Relaxed structures: P63/mmc C(0001) on Immm LiC(101)

12 cells of C(0001) on 4 of LiC(101), with [11-20] along [010]; the film is strained by +0.6% and −2.0% in the plane and +0.2% along its normal. The learned potential PET-MAD placed the film on the substrate, for up to three pairs of terminations. DFT then relaxed up to 6 Å on each side of the interface, with the rest of the substrate held and the rest of the film rigid, and the same atoms of each slab alone.

The strained slab of P63/mmc C(0001) alone (C96), relaxed in r2SCAN+rVV10:
96
Lattice="2.8858 3.8507 0 -10.2763 7.7014 0 0 0 24" pbc="T T F"
C -2.387 2.937 6.95
C -1.091 3.469 6.949
C -3.527 3.786 6.949
C 1.493 4.539 6.948
C -5.814 5.503 6.95
C -1.936 7.105 6.949
C -4.37 7.429 6.95
C -6.804 7.75 6.949
C -3.073 7.959 6.947
C -9.236 8.072 6.948
C -5.507 8.284 6.95
C -6.498 10.53 6.949
C -0.099 1.222 6.95
C 0.048 2.615 6.951
C 1.344 3.146 6.95
C -0.945 4.86 6.95
C -3.381 5.181 6.951
C 0.352 5.392 6.95
C -2.082 5.712 6.951
C -4.518 6.036 6.952
C -6.952 6.357 6.951
C -7.941 8.604 6.951
C -5.36 9.677 6.951
C -7.793 9.997 6.952
C -0.066 1.222 10.345
C 1.23 1.756 10.345
C -1.204 2.077 10.343
C 1.376 3.146 10.345
C -1.058 3.47 10.345
C 2.672 3.679 10.345
C -3.492 3.789 10.342
C 0.24 4 10.344
C -2.196 4.322 10.344
C -4.631 4.643 10.345
C 0.385 5.394 10.345
C -2.051 5.713 10.343
C -4.484 6.035 10.345
C -0.755 6.246 10.345
C -6.917 6.356 10.344
C -3.187 6.566 10.345
C -5.621 6.889 10.343
C -8.055 7.209 10.344
C -3.042 7.959 10.345
C -5.476 8.279 10.345
C -7.91 8.602 10.343
C -4.181 8.812 10.344
C -6.613 9.132 10.345
C -6.466 10.525 10.344
C -0.05 1.251 13.733
C 0.096 2.645 13.733
C -2.338 2.966 13.733
C 1.393 3.176 13.733
C -1.041 3.497 13.733
C -3.475 3.818 13.733
C 1.539 4.57 13.733
C -0.895 4.891 13.733
C -3.329 5.212 13.733
C 0.402 5.423 13.733
C -5.763 5.533 13.733
C -2.032 5.744 13.733
C -4.467 6.064 13.733
C -6.901 6.385 13.733
C -1.886 7.137 13.733
C -4.32 7.458 13.733
C -6.754 7.779 13.733
C -3.024 7.99 13.733
C -9.188 8.1 13.733
C -5.458 8.311 13.733
C -7.892 8.632 13.733
C -5.311 9.704 13.733
C -7.746 10.025 13.733
C -6.449 10.557 13.733
C -0.056 1.21 17.259
C 1.24 1.741 17.258
C -1.194 2.062 17.258
C 1.387 3.135 17.259
C -1.047 3.456 17.259
C 2.683 3.667 17.258
C -3.482 3.777 17.259
C 0.249 3.987 17.258
C -2.185 4.308 17.258
C -4.619 4.629 17.258
C 0.396 5.381 17.259
C -2.039 5.702 17.259
C -4.473 6.023 17.259
C -0.742 6.234 17.258
C -6.907 6.344 17.259
C -3.176 6.555 17.258
C -5.611 6.876 17.258
C -8.045 7.196 17.258
C -3.03 7.948 17.259
C -5.464 8.269 17.259
C -7.898 8.59 17.259
C -4.168 8.801 17.258
C -6.602 9.122 17.258
C -6.455 10.516 17.259
